Relaxed crystal structures

AuAl (P21/m), relaxed in PBEsol:
{"group": "P2_1/m", "cell": {"a": 6.336, "b": 3.326, "c": 6.414, "beta": 93.05}, "sites": [["Au", "2e", 0.187, 0.25, 0.5065], ["Au", "2e", 0.3085, 0.25, 0.973], ["Al", "2e", 0.5437, 0.25, 0.3199], ["Al", "2e", 0.9186, 0.25, 0.8181]]}

YAl (Cmcm), no spin, relaxed in r2SCAN:
{"group": "Cmcm", "cell": {"a": 4.407, "b": 11.134, "c": 4.172}, "sites": [["Y", "4c", 0, 0.1397, 0.25], ["Al", "4c", 0, 0.4276, 0.25]]}
